Relaxed crystal structures

CoF3 (Pbam), relaxed in r2SCAN+U:
{"group": "Pbam", "cell": {"a": 5.234, "b": 5.307, "c": 3.831}, "sites": [["Co", "2a", 0, 0, 0], ["F", "2b", 0, 0, 0.5], ["F", "4g", 0.2064, 0.308, 0]]}

CoF3 (I4/mmm), relaxed in r2SCAN+U:
{"group": "I4/mmm", "cell": {"a": 7.447, "c": 7.372}, "sites": [["Co", "8f", 0.25, 0.25, 0.25], ["F", "8h", 0.2001, 0.2001, 0], ["F", "16n", 0, 0.2591, 0.3001]]}

CoF3 (I4/m), relaxed in r2SCAN+U:
{"group": "I4/m", "cell": {"a": 7.468, "c": 7.403}, "sites": [["Co", "8f", 0.25, 0.25, 0.25], ["F", "8h", 0.2013, 0.2027, 0], ["F", "16i", 0.0077, 0.255, 0.2993]]}

CoF3 (C2/m), relaxed in PBE+U:
{"group": "I2/m", "cell": {"a": 7.576, "b": 7.583, "c": 7.58, "beta": 89.48}, "sites": [["Co", "4e", 0.25, 0.25, 0.25], ["Co", "4f", 0.25, 0.25, 0.75], ["F", "4i", 0.2119, 0, 0.2062], ["F", "4i", 0.2113, 0, 0.7919], ["F", "8j", 0.2822, 0.288, 0.0085], ["F", "8j", 0.0085, 0.2935, 0.7754]]}
